Relaxed point defects in CdBeS2 (I-42d)

Each is one defect in a periodic cell, named by the atoms that it adds and removes. Nearby atoms may have rearranged, and its site needn't be the most stable one. Unless it was free, the lattice is the bulk crystal's, which may come from another functional.

Be in place of one S atom (Be13Cd12S23, charge +3, atomic moments summing to 0.4 μB), relaxed in r2SCAN+rVV10:
48
Lattice="2.728 -8.184 -5.0622 2.728 8.184 -5.0622 8.184 -2.728 5.0622" pbc="T T T"
Cd 5.479 0.379 -9.715
Cd 5.402 -2.675 -7.637
Cd 5.415 2.722 -7.605
Be 8.38 -0.306 -7.213
S 4.069 -4.397 -6.329
S 6.781 -1.04 -6.283
S 4.105 1.008 -6.347
Be 5.524 -5.187 -5.216
Cd 8.13 2.759 -5.059
Be 5.433 0.028 -5.045
Be 5.412 5.396 -5.026
Cd 8.134 -2.726 -4.924
S 11.927 -4.014 -3.823
S 4.428 -1.362 -3.828
S 9.898 -1.328 -3.794
S 6.467 1.346 -3.752
S 4.39 4.08 -3.779
S 6.381 -4.139 -3.729
Cd 2.627 -0.002 -2.863
Be 5.728 2.935 -2.767
Be 10.779 2.727 -2.624
Cd 8.189 -5.436 -2.527
Be 5.377 -2.704 -2.522
Be 10.883 -2.715 -2.542
Cd 8.226 0.021 -2.489
Cd 8.364 5.396 -2.291
S 4.018 -3.744 -1.279
S 9.516 -3.7 -1.287
S 6.788 -1.716 -1.314
S 9.57 1.787 -1.255
S 9.569 -9.105 -1.202
S 6.803 -7.122 -1.239
S 6.754 3.776 -1.221
S 1.399 -1.46 -1.035
S 3.726 1.358 -0.913
Be 8.149 -2.7 -0.056
Be 2.711 -0.198 -0.055
Cd 10.9 -0.001 -0.067
Be 8.171 -8.118 0.046
Cd 10.873 -5.401 -0.044
Be 8.211 2.783 -0.009
Cd 5.693 -0.002 0.073
S 7.141 -4.053 1.238
S 9.12 -1.289 1.193
S 9.203 -6.743 1.292
S 3.744 -1.348 1.33
S 7.223 1.458 1.313
Be 8.185 0.036 2.535

Be in place of one S atom (Be13Cd12S23, charge +1, atomic moments summing to 0.5 μB), relaxed in r2SCAN+rVV10:
48
Lattice="2.728 -8.184 -5.0622 2.728 8.184 -5.0622 8.184 -2.728 5.0622" pbc="T T T"
Cd 5.387 -2.671 -7.648
Be 8.132 -0.21 -7.524
S 4.162 1.104 -6.431
S 4.058 -4.352 -6.34
S 6.761 -1.055 -6.28
Be 5.391 0.051 -5.109
Be 5.431 5.357 -5.082
Cd 8.125 -2.727 -4.972
Be 5.202 -5.302 -4.935
Cd 3.019 -7.725 -4.371
S 11.96 -3.967 -3.864
S 4.411 -1.325 -3.829
S 9.876 -1.33 -3.818
S 6.476 1.355 -3.786
S 4.391 4.073 -3.783
S 6.371 -4.087 -3.741
Cd 3.056 -5.45 -2.864
Cd 2.623 0.012 -2.766
Be 5.755 2.95 -2.799
Be 10.931 -2.68 -2.551
Cd 8.145 -5.411 -2.508
Be 5.397 -2.672 -2.506
Cd 8.231 0.04 -2.501
Cd 8.393 5.403 -2.274
S 6.757 -7.201 -1.362
S 4.079 -3.744 -1.263
S 9.527 -3.674 -1.291
S 6.793 -1.663 -1.285
S 9.563 1.785 -1.245
S 6.763 3.754 -1.226
S 9.632 -9.173 -1.139
S 1.411 -1.606 -1.139
S 3.582 1.345 -0.77
Cd 5.477 -5.463 -0.051
Cd 10.935 -0.014 -0.106
Be 8.174 -8.138 -0.006
Cd 10.823 -5.414 0
Be 8.16 -2.68 -0.03
Be 8.223 2.785 0.022
Be 2.561 -0.251 0.111
Cd 5.589 0.013 0.101
S 7.169 -4.065 1.248
S 9.139 -1.268 1.21
S 9.166 -6.785 1.309
S 3.764 -1.472 1.333
S 7.187 1.455 1.326
Be 8.164 -5.417 2.521
Be 8.158 0.038 2.581

Be in place of one S atom (Be13Cd12S23, charge -1, atomic moments summing to 0.5 μB), relaxed in r2SCAN+rVV10:
48
Lattice="2.728 -8.184 -5.0622 2.728 8.184 -5.0622 8.184 -2.728 5.0622" pbc="T T T"
Cd 5.433 -2.625 -7.662
Be 8.129 0.094 -7.154
S 4.088 -4.387 -6.381
S 4.152 0.986 -6.346
S 6.807 -1.111 -6.135
Be 5.466 -5.457 -5.212
Cd 2.808 2.748 -5.176
Cd 2.894 -7.88 -5.074
Be 5.385 -0.043 -4.99
Cd 2.672 -2.815 -4.94
Cd 8.19 -2.83 -4.911
Be 11.006 -0.001 -4.945
Be 4.967 -7.364 -4.081
S 11.952 -4.014 -3.903
S 6.39 -4.167 -3.76
S 6.462 1.362 -3.794
S 4.434 4.164 -3.83
S 4.367 -1.362 -3.724
S 9.915 -1.4 -3.749
Cd 3.511 -6.225 -2.583
Be 5.48 2.792 -2.613
Cd 8.131 -5.486 -2.471
Be 5.377 -2.759 -2.499
Be 10.956 -2.773 -2.519
Cd 2.626 0.046 -2.468
Cd 8.17 -0.024 -2.535
S 9.485 -9.117 -1.38
S 4.14 1.783 -1.373
S 6.833 3.839 -1.354
S 4.003 -3.773 -1.293
S 1.254 -1.736 -1.344
S 6.78 -1.728 -1.252
S 9.514 1.712 -1.304
S 9.564 -3.779 -1.243
S 6.881 -7.148 -1.036
Be 2.608 -2.694 -0.125
Be 8.2 2.8 -0.055
Cd 5.409 -5.375 0.029
Be 8.194 -2.726 -0.01
Cd 5.443 0.051 -0.041
S 9.203 -1.295 1.2
S 3.408 -0.976 1.174
S 7.139 1.447 1.211
S 7.166 -4.065 1.265
S 9.326 -6.99 1.439
Be 8.203 -5.549 2.461
Cd 5.419 -2.608 2.458
Be 8.173 0.07 2.465

Be in place of one S atom (Be13Cd12S23, charge -3, atomic moments summing to 0.6 μB), relaxed in r2SCAN+rVV10:
48
Lattice="2.728 -8.184 -5.0622 2.728 8.184 -5.0622 8.184 -2.728 5.0622" pbc="T T T"
Cd 5.506 -2.571 -7.651
Be 7.964 0.169 -7.185
S 4.158 -4.37 -6.438
S 4.107 0.986 -6.291
S 6.757 -1.065 -6.04
Be 5.498 -5.48 -5.228
Cd 2.767 -7.88 -5.114
Cd 2.774 2.732 -5.084
Be 5.282 5.531 -5.117
Cd 8.246 -2.82 -4.959
Cd 2.757 -2.819 -4.948
Be 5.342 -0.019 -4.914
Be 4.732 -7.181 -4.112
S 11.972 -4.034 -3.895
S 6.404 -4.141 -3.806
S 9.968 -1.389 -3.782
S 6.475 1.404 -3.783
S 4.453 4.121 -3.773
S 4.323 -1.312 -3.634
Cd 3.34 -6.028 -2.621
Cd 8.133 -5.542 -2.56
Cd 8.194 -0.005 -2.589
Be 10.977 -2.775 -2.529
Be 5.42 -2.734 -2.508
Be 5.528 2.766 -2.491
Cd 2.599 0.145 -2.203
S 9.49 -9.082 -1.387
S 6.954 -1.798 -1.404
S 6.936 3.891 -1.389
S 9.626 -3.854 -1.304
S 4.009 -3.697 -1.264
S 1.228 -1.794 -1.343
S 9.558 1.677 -1.318
S 4.304 1.705 -1.19
S 6.824 -7.137 -1.086
Be 8.264 -2.812 -0.059
Be 8.211 2.794 -0.083
Be 8.297 -8.185 0.044
Cd 5.423 -5.311 0.025
Cd 5.456 -0.456 0.329
S 7.168 1.415 1.147
S 7.338 -4.205 1.206
S 9.21 -1.356 1.237
S 2.874 -0.777 1.176
S 9.394 -7.047 1.392
Cd 5.419 -2.521 2.073
Be 8.284 -5.612 2.422
Be 8.169 0.085 2.467

One interstitial Be atom (Be25Cd24S48, charge +2), relaxed in r2SCAN+rVV10:
97
Lattice="8.184 8.184 5.0622 8.184 -8.184 -5.0622 -5.456 5.456 -10.1245" pbc="T T T"
S 4.48 -1.319 -13.863
Cd 2.727 0.044 -12.63
S -1.383 1.703 -11.387
S 4.112 1.712 -11.367
S 4.142 -3.71 -11.313
Be 2.737 -2.711 -10.076
Cd 0.005 0.003 -10.116
Cd 5.454 -0.012 -10.101
Be 2.729 2.715 -10.125
Be 8.154 2.689 -10.139
Be -2.695 2.754 -10.15
Cd 0.015 5.43 -10.132
Cd 5.446 5.444 -10.121
S 9.429 3.958 -8.957
S 1.71 1.362 -8.859
S 7.188 1.357 -8.856
S -1.729 4.091 -8.863
S 3.743 4.067 -8.864
S 1.733 6.81 -8.873
S 7.224 6.763 -8.877
S 3.741 -1.356 -8.826
Cd -0.05 8.075 -7.676
Cd 5.45 -2.739 -7.578
Be 2.729 0.017 -7.584
Be 8.163 -0.013 -7.581
Cd 0 2.728 -7.607
Cd 5.459 2.717 -7.587
Be 2.733 5.422 -7.619
Be -2.715 5.45 -7.58
Cd 5.502 8.171 -7.644
Be 8.203 5.505 -7.529
Cd 10.912 2.709 -7.198
S 6.784 -6.437 -6.373
S 4.152 6.418 -6.398
S 1.345 -0.993 -6.345
S 6.806 -1.02 -6.313
S 4.091 1.02 -6.314
S 1.358 4.449 -6.34
S 6.872 4.418 -6.34
S -1.365 6.457 -6.302
S 9.577 6.472 -6.319
S 1.434 9.871 -6.326
S 9.489 0.962 -6.247
Cd 8.227 -7.947 -5.081
Be 5.453 -5.445 -5.059
Cd 2.71 -2.709 -5.103
Be 5.441 -0.008 -5.051
Cd 2.723 2.75 -5.087
Be 0.001 5.438 -5.057
Be 5.476 5.429 -5.078
Cd 2.723 7.935 -5.095
Cd 8.18 -2.722 -5.043
Be 10.899 -0.024 -5.015
Cd -2.694 2.706 -5.008
Cd 8.147 2.717 -4.981
Be 2.733 10.91 -5.012
S 4.215 9.68 -3.91
S 6.458 -4.092 -3.79
S 4.408 -1.376 -3.781
S 9.912 -1.391 -3.765
S 6.445 1.334 -3.76
S 0.987 1.38 -3.814
S 11.915 1.361 -3.792
S -1.003 4.099 -3.786
S 4.454 4.081 -3.809
S 9.893 4.097 -3.785
S 0.997 6.783 -3.759
S 6.427 6.849 -3.819
Cd 2.786 0.125 -2.615
Cd 8.166 5.484 -2.551
Be 5.446 -2.733 -2.521
Be 10.925 -2.737 -2.5
Cd 8.189 -0.021 -2.521
Cd 13.624 -0.015 -2.542
Be 5.459 2.727 -2.523
Be 10.905 2.728 -2.519
Be 0.007 2.751 -2.531
Cd 2.732 5.406 -2.521
Be 5.461 8.104 -2.467
S 6.82 -1.736 -1.267
S 9.55 1.702 -1.265
S 6.83 3.749 -1.283
S 12.264 3.736 -1.251
S 4.055 7.173 -1.276
S 6.786 9.206 -1.3
S 12.299 -1.722 -1.247
S 4.109 1.731 -1.222
S 1.362 3.729 -1.234
Be 8.189 2.727 -0.024
Be 2.746 2.753 0.025
Cd 5.454 5.46 -0.043
Be 8.171 8.19 -0.029
S 9.219 4.079 1.243
S 7.152 6.826 1.232
S 3.78 4.112 1.285
Be 8.188 5.454 2.404
S 9.484 6.498 3.796

One Be vacancy (Be23Cd24S48, charge -2), relaxed in r2SCAN+rVV10:
95
Lattice="8.184 8.184 5.0622 8.184 -8.184 -5.0622 -5.456 5.456 -10.1245" pbc="T T T"
Cd 2.695 -0.105 -12.579
S 4.125 -3.687 -11.427
S -1.367 1.7 -11.392
S 4.08 1.691 -11.406
Cd 5.386 -5.386 -10.181
Cd 5.379 -0.054 -10.055
Be 2.721 2.694 -10.128
Be 8.176 2.724 -10.123
Cd 5.43 5.404 -10.12
Cd 10.898 5.456 -10.071
S 1.699 1.362 -8.851
S 7.16 1.352 -8.878
S -1.674 4.085 -8.913
S 9.161 4.088 -8.863
S -3.721 6.819 -8.87
S 7.122 6.812 -8.902
S 7.14 -4.084 -8.835
S 3.679 -1.322 -8.817
S 3.724 4.059 -8.84
S 1.703 6.816 -8.841
Cd 5.358 -2.689 -7.647
Be 2.781 0.014 -7.577
Be 8.176 0.014 -7.585
Cd -0.022 2.701 -7.602
Cd 5.474 2.706 -7.571
Be -2.722 5.387 -7.61
Be 2.717 5.439 -7.582
Be 8.164 5.516 -7.591
Cd -0.03 8.179 -7.574
Cd 5.457 8.182 -7.598
Cd 10.931 2.822 -7.53
S 6.816 -6.473 -6.314
S 1.352 -0.987 -6.313
S 6.817 -1.011 -6.322
S 9.546 1.034 -6.348
S 4.089 1.051 -6.267
S 1.342 4.436 -6.317
S 6.803 4.439 -6.322
S 9.494 6.416 -6.347
S -1.375 6.467 -6.324
S 4.08 6.47 -6.321
S 1.357 9.895 -6.334
Cd 8.155 -2.743 -5.057
Be 10.896 0.023 -5.07
Be -0.032 5.45 -5.052
Be 5.468 5.467 -5.05
Cd 8.222 8.12 -5.117
Be 5.46 10.899 -5.072
Be 5.463 0.005 -5.049
Cd 2.712 2.752 -5.03
Cd 8.239 2.781 -5.006
Cd 2.724 8.196 -5.044
S 6.469 -4.113 -3.791
S 4.435 -1.373 -3.799
S 9.889 -1.369 -3.813
S 0.992 1.372 -3.78
S 6.473 1.375 -3.797
S 11.911 1.361 -3.791
S 4.44 4.111 -3.776
S 9.94 4.051 -3.769
S 1.002 6.824 -3.798
S 6.48 6.818 -3.773
S 4.436 9.553 -3.796
Cd 8.179 0.003 -2.551
Cd 8.275 5.433 -2.603
Be 5.45 -2.749 -2.54
Be 10.887 -2.745 -2.537
Cd 2.718 -0.01 -2.539
Cd 13.621 0.013 -2.532
Be -0.027 2.741 -2.525
Be 5.468 2.736 -2.527
Be 10.83 2.716 -2.521
Cd 2.714 5.472 -2.526
Be 5.463 8.19 -2.534
S 6.829 -1.728 -1.287
S 12.264 -1.739 -1.28
S 4.092 1.716 -1.281
S 1.361 3.743 -1.267
S 6.824 3.749 -1.261
S 12.263 3.721 -1.268
S 4.083 7.182 -1.263
S 9.52 1.669 -1.219
S 6.797 9.205 -1.238
Cd 10.904 5.454 -0.054
Cd 5.482 0.001 -0.033
Be 2.724 2.718 -0.005
Be 8.166 2.724 0.012
Be 13.617 2.733 -0.003
Cd 5.463 5.463 -0.019
Be 8.171 8.189 0.003
S 3.737 4.098 1.25
S 9.193 4.096 1.265
S 7.16 6.824 1.279
Be 8.18 5.457 2.532
S 9.535 6.472 3.804
